Relaxed structures: Ca2Co2CuO5

Biaxial strain was applied to Ca2Co2CuO5 in the (001) plane. Positive strain is tensile. Indices refer to the conventional cell of the ordered crystal (Amm2). The atoms and the rest of the lattice relaxed, so that the only stress is the imposed one.

Ca2Co2CuO5 (Amm2), -1% biaxial strain in the (001) plane, spin-polarized, relaxed in r2SCAN (VASP):
{"group": "Amm2", "cell": {"a": 3.172, "b": 3.785, "c": 19.361}, "sites": [["Ca", "2a", 0, 0, 0.1009], ["Ca", "2a", 0, 0, 0.8981], ["Co", "2b", 0.5, 0, 0.501], ["Co", "2b", 0.5, 0, 0.6991], ["Cu", "2b", 0.5, 0, 0.3004], ["O", "2b", 0.5, 0, 0.0009], ["O", "2b", 0.5, 0, 0.1997], ["O", "2b", 0.5, 0, 0.3998], ["O", "2b", 0.5, 0, 0.6028], ["O", "2b", 0.5, 0, 0.7973]]}

Ca2Co2CuO5 (Amm2), -1% biaxial strain in the (001) plane, spin-polarized, relaxed in PBEsol (VASP) (doubtful):
{"group": "Amm2", "cell": {"a": 3.158, "b": 3.72, "c": 19.094}, "sites": [["Ca", "2a", 0, 0, 0.0998], ["Ca", "2a", 0, 0, 0.9005], ["Co", "2b", 0.5, 0, 0.5022], ["Co", "2b", 0.5, 0, 0.6965], ["Cu", "2b", 0.5, 0, 0.3013], ["O", "2b", 0.5, 0, 0.0012], ["O", "2b", 0.5, 0, 0.1986], ["O", "2b", 0.5, 0, 0.4038], ["O", "2b", 0.5, 0, 0.6001], ["O", "2b", 0.5, 0, 0.796]]}

Ca2Co2CuO5 (Amm2), +1% biaxial strain in the (001) plane, spin-polarized, relaxed in r2SCAN (VASP):
{"group": "Amm2", "cell": {"a": 3.236, "b": 3.862, "c": 19.091}, "sites": [["Ca", "2a", 0, 0, 0.1008], ["Ca", "2a", 0, 0, 0.8982], ["Co", "2b", 0.5, 0, 0.501], ["Co", "2b", 0.5, 0, 0.6993], ["Cu", "2b", 0.5, 0, 0.3004], ["O", "2b", 0.5, 0, 0.0008], ["O", "2b", 0.5, 0, 0.199], ["O", "2b", 0.5, 0, 0.3999], ["O", "2b", 0.5, 0, 0.6024], ["O", "2b", 0.5, 0, 0.7982]]}

Ca2Co2CuO5 (Amm2), +1% biaxial strain in the (001) plane, spin-polarized, relaxed in PBEsol (VASP) (doubtful):
{"group": "Amm2", "cell": {"a": 3.221, "b": 3.795, "c": 18.785}, "sites": [["Ca", "2a", 0, 0, 0.1002], ["Ca", "2a", 0, 0, 0.9003], ["Co", "2b", 0.5, 0, 0.5024], ["Co", "2b", 0.5, 0, 0.6969], ["Cu", "2b", 0.5, 0, 0.301], ["O", "2b", 0.5, 0, 0.001], ["O", "2b", 0.5, 0, 0.1976], ["O", "2b", 0.5, 0, 0.4034], ["O", "2b", 0.5, 0, 0.6002], ["O", "2b", 0.5, 0, 0.797]]}

Ca2Co2CuO5 (Amm2), +2% biaxial strain in the (001) plane, spin-polarized, relaxed in r2SCAN (VASP) (doubtful: the run may have ended in a false, metastable or unconverged electronic or spin state):
{"group": "Amm2", "cell": {"a": 3.268, "b": 3.9, "c": 18.801}, "sites": [["Ca", "2a", 0, 0, 0.0992], ["Ca", "2a", 0, 0, 0.8998], ["Co", "2b", 0.5, 0, 0.5008], ["Co", "2b", 0.5, 0, 0.6992], ["Cu", "2b", 0.5, 0, 0.3009], ["O", "2b", 0.5, 0, 0.0002], ["O", "2b", 0.5, 0, 0.1977], ["O", "2b", 0.5, 0, 0.4023], ["O", "2b", 0.5, 0, 0.6003], ["O", "2b", 0.5, 0, 0.7996]]}

Ca2Co2CuO5 (Amm2), +2% biaxial strain in the (001) plane, spin-polarized, relaxed in PBEsol (VASP):
{"group": "Amm2", "cell": {"a": 3.253, "b": 3.833, "c": 18.644}, "sites": [["Ca", "2a", 0, 0, 0.1003], ["Ca", "2a", 0, 0, 0.9002], ["Co", "2b", 0.5, 0, 0.5025], ["Co", "2b", 0.5, 0, 0.697], ["Cu", "2b", 0.5, 0, 0.3008], ["O", "2b", 0.5, 0, 0.001], ["O", "2b", 0.5, 0, 0.197], ["O", "2b", 0.5, 0, 0.4033], ["O", "2b", 0.5, 0, 0.6002], ["O", "2b", 0.5, 0, 0.7976]]}

Ca2Co2CuO5 (Amm2), +2% biaxial strain in the (001) plane, other dimensions held, spin-polarized, relaxed in PBEsol (VASP):
{"group": "Amm2", "cell": {"a": 3.253, "b": 3.833, "c": 18.937}, "sites": [["Ca", "2a", 0, 0, 0.1004], ["Ca", "2a", 0, 0, 0.9002], ["Co", "2b", 0.5, 0, 0.5026], ["Co", "2b", 0.5, 0, 0.6968], ["Cu", "2b", 0.5, 0, 0.301], ["O", "2b", 0.5, 0, 0.0012], ["O", "2b", 0.5, 0, 0.1974], ["O", "2b", 0.5, 0, 0.4035], ["O", "2b", 0.5, 0, 0.6004], ["O", "2b", 0.5, 0, 0.7966]]}
